Relaxed structures from a DFT study of Al(N(CH3)3) adsorbed on Ir(111)

They can include metastable forms and reference structures, such as a clean host or a free molecule. Learned potentials proposed many of the starting structures, and made any amorphous part.

A slab (AlC3H9Ir96N), relaxed in rev-vdW-DF2 with the first 64 atoms held:
110
Lattice="10.9144 0 0 -5.4572 9.4522 0 0 0 30" pbc="T T F"
Ir 1.364 0.788 6
Ir 4.093 0.788 6
Ir 6.822 0.788 6
Ir 9.55 0.788 6
Ir 0 3.151 6
Ir 2.729 3.151 6
Ir 5.457 3.151 6
Ir 8.186 3.151 6
Ir -1.364 5.514 6
Ir 1.364 5.514 6
Ir 4.093 5.514 6
Ir 6.822 5.514 6
Ir -2.729 7.877 6
Ir 0 7.877 6
Ir 2.729 7.877 6
Ir 5.457 7.877 6
Ir 0 0 8.228
Ir 2.729 0 8.228
Ir 5.457 0 8.228
Ir 8.186 0 8.228
Ir -1.364 2.363 8.228
Ir 1.364 2.363 8.228
Ir 4.093 2.363 8.228
Ir 6.822 2.363 8.228
Ir -2.729 4.726 8.228
Ir 0 4.726 8.228
Ir 2.729 4.726 8.228
Ir 5.457 4.726 8.228
Ir -4.093 7.089 8.228
Ir -1.364 7.089 8.228
Ir 1.364 7.089 8.228
Ir 4.093 7.089 8.228
Ir 0 1.575 10.456
Ir 2.729 1.575 10.456
Ir 5.457 1.575 10.456
Ir 8.186 1.575 10.456
Ir -1.364 3.938 10.456
Ir 1.364 3.938 10.456
Ir 4.093 3.938 10.456
Ir 6.822 3.938 10.456
Ir -2.729 6.301 10.456
Ir 0 6.301 10.456
Ir 2.729 6.301 10.456
Ir 5.457 6.301 10.456
Ir -4.093 8.665 10.456
Ir -1.364 8.665 10.456
Ir 1.364 8.665 10.456
Ir 4.093 8.665 10.456
Ir 1.364 0.788 12.684
Ir 4.093 0.788 12.684
Ir 6.822 0.788 12.684
Ir 9.55 0.788 12.684
Ir 0 3.151 12.684
Ir 2.729 3.151 12.684
Ir 5.457 3.151 12.684
Ir 8.186 3.151 12.684
Ir -1.364 5.514 12.684
Ir 1.364 5.514 12.684
Ir 4.093 5.514 12.684
Ir 6.822 5.514 12.684
Ir -2.729 7.877 12.684
Ir 0 7.877 12.684
Ir 2.729 7.877 12.684
Ir 5.457 7.877 12.684
Ir 2.746 0.003 14.904
Ir 5.456 0.003 14.899
Ir -1.36 2.358 14.909
Ir 1.375 2.367 14.9
Ir 4.098 2.36 14.934
Ir 6.819 2.363 14.899
Ir 0.007 4.722 14.911
Ir 2.731 4.715 14.901
Ir 5.463 4.709 14.904
Ir 8.184 4.72 14.907
Ir -4.09 7.087 14.909
Ir -1.36 7.093 14.907
Ir 1.371 7.087 14.909
Ir 4.098 7.083 14.897
Ir 2.733 9.45 14.9
Ir -5.45 9.451 14.897
Ir 2.655 1.526 17.129
Ir 5.562 1.515 17.134
Ir 0.002 1.564 17.086
Ir 8.212 1.568 17.089
Ir -1.355 3.932 17.09
Ir 1.357 3.943 17.087
Ir 6.85 3.939 17.088
Ir 4.099 4.027 17.13
Ir -2.716 6.294 17.088
Ir 0.01 6.297 17.09
Ir 2.739 6.306 17.086
Ir 5.474 6.303 17.088
Ir -4.086 8.649 17.088
Ir -1.351 8.64 17.087
Ir 1.384 8.646 17.089
Ir 4.109 8.655 17.081
Al 4.114 2.35 18.866
H 3.204 0.403 20.893
N 4.052 2.346 20.854
H 1.935 2.483 20.856
H 2.787 4.05 20.891
H 4.987 0.445 20.961
H 6.154 2.587 21.006
H 5.224 4.11 20.976
C 4.069 0.931 21.317
C 2.794 3.022 21.278
C 5.241 3.082 21.364
H 4.028 0.9 22.418
H 2.731 3.032 22.378
H 5.227 3.095 22.466

A slab (AlC3H9Ir96N), relaxed in rev-vdW-DF2 with the first 64 atoms held:
110
Lattice="10.9144 0 0 -5.4572 9.4522 0 0 0 30" pbc="T T F"
Ir 1.364 0.788 6
Ir 4.093 0.788 6
Ir 6.822 0.788 6
Ir 9.55 0.788 6
Ir 0 3.151 6
Ir 2.729 3.151 6
Ir 5.457 3.151 6
Ir 8.186 3.151 6
Ir -1.364 5.514 6
Ir 1.364 5.514 6
Ir 4.093 5.514 6
Ir 6.822 5.514 6
Ir -2.729 7.877 6
Ir 0 7.877 6
Ir 2.729 7.877 6
Ir 5.457 7.877 6
Ir 0 0 8.228
Ir 2.729 0 8.228
Ir 5.457 0 8.228
Ir 8.186 0 8.228
Ir -1.364 2.363 8.228
Ir 1.364 2.363 8.228
Ir 4.093 2.363 8.228
Ir 6.822 2.363 8.228
Ir -2.729 4.726 8.228
Ir 0 4.726 8.228
Ir 2.729 4.726 8.228
Ir 5.457 4.726 8.228
Ir -4.093 7.089 8.228
Ir -1.364 7.089 8.228
Ir 1.364 7.089 8.228
Ir 4.093 7.089 8.228
Ir 0 1.575 10.456
Ir 2.729 1.575 10.456
Ir 5.457 1.575 10.456
Ir 8.186 1.575 10.456
Ir -1.364 3.938 10.456
Ir 1.364 3.938 10.456
Ir 4.093 3.938 10.456
Ir 6.822 3.938 10.456
Ir -2.729 6.301 10.456
Ir 0 6.301 10.456
Ir 2.729 6.301 10.456
Ir 5.457 6.301 10.456
Ir -4.093 8.665 10.456
Ir -1.364 8.665 10.456
Ir 1.364 8.665 10.456
Ir 4.093 8.665 10.456
Ir 1.364 0.788 12.684
Ir 4.093 0.788 12.684
Ir 6.822 0.788 12.684
Ir 9.55 0.788 12.684
Ir 0 3.151 12.684
Ir 2.729 3.151 12.684
Ir 5.457 3.151 12.684
Ir 8.186 3.151 12.684
Ir -1.364 5.514 12.684
Ir 1.364 5.514 12.684
Ir 4.093 5.514 12.684
Ir 6.822 5.514 12.684
Ir -2.729 7.877 12.684
Ir 0 7.877 12.684
Ir 2.729 7.877 12.684
Ir 5.457 7.877 12.684
Ir 0.005 0.004 14.907
Ir -1.347 2.366 14.904
Ir 1.363 2.365 14.898
Ir 4.098 2.36 14.9
Ir 6.829 2.361 14.897
Ir -2.717 4.73 14.9
Ir 0.005 4.723 14.934
Ir 2.726 4.726 14.898
Ir 5.462 4.721 14.909
Ir -4.086 7.085 14.911
Ir -1.361 7.077 14.901
Ir 1.37 7.072 14.904
Ir 4.091 7.083 14.907
Ir 0.005 9.446 14.897
Ir -2.722 9.45 14.909
Ir 2.732 9.45 14.909
Ir 0.014 1.55 17.087
Ir 2.748 1.556 17.089
Ir 5.473 1.566 17.081
Ir 8.192 1.559 17.088
Ir -1.438 3.888 17.129
Ir 1.469 3.878 17.132
Ir 4.119 3.931 17.089
Ir 6.823 3.927 17.086
Ir -2.736 6.306 17.087
Ir 2.757 6.302 17.088
Ir 5.466 6.295 17.09
Ir 0.006 6.389 17.131
Ir -4.083 8.66 17.09
Ir -1.354 8.669 17.086
Ir 1.381 8.666 17.088
Ir 4.106 8.657 17.088
Al 0.022 4.711 18.865
H -0.831 2.732 20.892
H 0.953 2.766 20.882
N 0.024 4.673 20.854
H -2.091 4.818 20.939
H 2.131 4.899 20.929
H -1.229 6.381 20.974
H 1.21 6.428 20.965
C 0.053 3.249 21.288
C -1.213 5.344 21.338
C 1.236 5.393 21.332
H 0.06 3.196 22.389
H -1.236 5.332 22.44
H 1.264 5.384 22.433

A slab (AlC3H9Ir96N), relaxed in rev-vdW-DF2 with the first 64 atoms held:
110
Lattice="10.9144 0 0 -5.4572 9.4522 0 0 0 30" pbc="T T F"
Ir 1.364 0.788 6
Ir 4.093 0.788 6
Ir 6.822 0.788 6
Ir 9.55 0.788 6
Ir 0 3.151 6
Ir 2.729 3.151 6
Ir 5.457 3.151 6
Ir 8.186 3.151 6
Ir -1.364 5.514 6
Ir 1.364 5.514 6
Ir 4.093 5.514 6
Ir 6.822 5.514 6
Ir -2.729 7.877 6
Ir 0 7.877 6
Ir 2.729 7.877 6
Ir 5.457 7.877 6
Ir 0 0 8.228
Ir 2.729 0 8.228
Ir 5.457 0 8.228
Ir 8.186 0 8.228
Ir -1.364 2.363 8.228
Ir 1.364 2.363 8.228
Ir 4.093 2.363 8.228
Ir 6.822 2.363 8.228
Ir -2.729 4.726 8.228
Ir 0 4.726 8.228
Ir 2.729 4.726 8.228
Ir 5.457 4.726 8.228
Ir -4.093 7.089 8.228
Ir -1.364 7.089 8.228
Ir 1.364 7.089 8.228
Ir 4.093 7.089 8.228
Ir 0 1.575 10.456
Ir 2.729 1.575 10.456
Ir 5.457 1.575 10.456
Ir 8.186 1.575 10.456
Ir -1.364 3.938 10.456
Ir 1.364 3.938 10.456
Ir 4.093 3.938 10.456
Ir 6.822 3.938 10.456
Ir -2.729 6.301 10.456
Ir 0 6.301 10.456
Ir 2.729 6.301 10.456
Ir 5.457 6.301 10.456
Ir -4.093 8.665 10.456
Ir -1.364 8.665 10.456
Ir 1.364 8.665 10.456
Ir 4.093 8.665 10.456
Ir 1.364 0.788 12.684
Ir 4.093 0.788 12.684
Ir 6.822 0.788 12.684
Ir 9.55 0.788 12.684
Ir 0 3.151 12.684
Ir 2.729 3.151 12.684
Ir 5.457 3.151 12.684
Ir 8.186 3.151 12.684
Ir -1.364 5.514 12.684
Ir 1.364 5.514 12.684
Ir 4.093 5.514 12.684
Ir 6.822 5.514 12.684
Ir -2.729 7.877 12.684
Ir 0 7.877 12.684
Ir 2.729 7.877 12.684
Ir 5.457 7.877 12.684
Ir -0.002 0.002 14.898
Ir 8.204 0.004 14.904
Ir -1.359 2.36 14.934
Ir 1.362 2.363 14.898
Ir 4.098 2.358 14.909
Ir 6.833 2.366 14.901
Ir 0.006 4.709 14.904
Ir 2.727 4.72 14.907
Ir 5.464 4.722 14.911
Ir 8.189 4.715 14.901
Ir -4.087 7.087 14.909
Ir -1.359 7.083 14.897
Ir 1.368 7.087 14.909
Ir 4.098 7.093 14.907
Ir -2.724 9.449 14.899
Ir 0.008 9.451 14.897
Ir 0.105 1.515 17.132
Ir 8.113 1.525 17.13
Ir 2.755 1.568 17.089
Ir 5.459 1.564 17.086
Ir 1.393 3.939 17.088
Ir 4.102 3.932 17.09
Ir 6.814 3.943 17.087
Ir -1.358 4.026 17.13
Ir -2.718 6.306 17.086
Ir 0.017 6.303 17.088
Ir 2.741 6.294 17.088
Ir 5.467 6.297 17.09
Ir -4.074 8.646 17.089
Ir 1.371 8.649 17.088
Ir 4.107 8.64 17.088
Ir -1.348 8.655 17.081
Al -1.341 2.349 18.866
H 8.985 0.308 20.928
H -0.165 0.575 20.922
H 7.464 2.215 20.94
N -1.335 2.344 20.856
H 0.726 2.845 20.926
H 8.115 3.877 20.944
H -0.387 4.24 20.934
C 9.793 0.944 21.316
C 8.265 2.858 21.329
C -0.227 3.224 21.32
H 9.801 0.912 22.418
H 8.244 2.865 22.431
H -0.2 3.238 22.421

A slab (AlC3H9Ir96N), relaxed in rev-vdW-DF2 with the first 64 atoms held:
110
Lattice="10.9144 0 0 -5.4572 9.4522 0 0 0 30" pbc="T T F"
Ir 1.364 0.788 6
Ir 4.093 0.788 6
Ir 6.822 0.788 6
Ir 9.55 0.788 6
Ir 0 3.151 6
Ir 2.729 3.151 6
Ir 5.457 3.151 6
Ir 8.186 3.151 6
Ir -1.364 5.514 6
Ir 1.364 5.514 6
Ir 4.093 5.514 6
Ir 6.822 5.514 6
Ir -2.729 7.877 6
Ir 0 7.877 6
Ir 2.729 7.877 6
Ir 5.457 7.877 6
Ir 0 0 8.228
Ir 2.729 0 8.228
Ir 5.457 0 8.228
Ir 8.186 0 8.228
Ir -1.364 2.363 8.228
Ir 1.364 2.363 8.228
Ir 4.093 2.363 8.228
Ir 6.822 2.363 8.228
Ir -2.729 4.726 8.228
Ir 0 4.726 8.228
Ir 2.729 4.726 8.228
Ir 5.457 4.726 8.228
Ir -4.093 7.089 8.228
Ir -1.364 7.089 8.228
Ir 1.364 7.089 8.228
Ir 4.093 7.089 8.228
Ir 0 1.575 10.456
Ir 2.729 1.575 10.456
Ir 5.457 1.575 10.456
Ir 8.186 1.575 10.456
Ir -1.364 3.938 10.456
Ir 1.364 3.938 10.456
Ir 4.093 3.938 10.456
Ir 6.822 3.938 10.456
Ir -2.729 6.301 10.456
Ir 0 6.301 10.456
Ir 2.729 6.301 10.456
Ir 5.457 6.301 10.456
Ir -4.093 8.665 10.456
Ir -1.364 8.665 10.456
Ir 1.364 8.665 10.456
Ir 4.093 8.665 10.456
Ir 1.364 0.788 12.684
Ir 4.093 0.788 12.684
Ir 6.822 0.788 12.684
Ir 9.55 0.788 12.684
Ir 0 3.151 12.684
Ir 2.729 3.151 12.684
Ir 5.457 3.151 12.684
Ir 8.186 3.151 12.684
Ir -1.364 5.514 12.684
Ir 1.364 5.514 12.684
Ir 4.093 5.514 12.684
Ir 6.822 5.514 12.684
Ir -2.729 7.877 12.684
Ir 0 7.877 12.684
Ir 2.729 7.877 12.684
Ir 5.457 7.877 12.684
Ir 8.191 0.004 14.907
Ir -1.366 2.365 14.898
Ir 1.369 2.36 14.9
Ir 4.101 2.361 14.897
Ir 6.839 2.367 14.904
Ir -2.723 4.723 14.934
Ir -0.002 4.726 14.898
Ir 2.734 4.721 14.909
Ir 5.469 4.729 14.901
Ir -1.359 7.072 14.905
Ir 1.363 7.083 14.907
Ir 4.1 7.085 14.911
Ir 6.824 7.077 14.901
Ir -2.723 9.446 14.897
Ir -5.451 9.45 14.909
Ir 0.003 9.45 14.909
Ir 0.02 1.556 17.089
Ir 2.745 1.566 17.081
Ir 5.464 1.559 17.088
Ir 8.2 1.55 17.088
Ir -1.259 3.878 17.132
Ir 1.391 3.931 17.089
Ir 4.095 3.927 17.086
Ir 6.749 3.888 17.13
Ir 0.029 6.302 17.087
Ir 2.738 6.295 17.09
Ir 5.45 6.306 17.088
Ir -2.722 6.389 17.131
Ir -4.082 8.669 17.086
Ir -1.347 8.666 17.088
Ir 1.377 8.657 17.088
Ir 4.103 8.66 17.09
Al -2.704 4.712 18.866
H 7.457 2.715 20.916
H 9.239 2.824 20.895
N -2.684 4.69 20.855
H -0.587 5.004 20.91
H -1.57 6.494 20.942
H 6.113 4.75 20.958
H 6.91 6.346 20.97
C 8.322 3.272 21.302
C 6.971 5.316 21.344
C -1.498 5.464 21.316
H 8.337 3.23 22.403
H 6.959 5.314 22.446
H -1.461 5.465 22.418
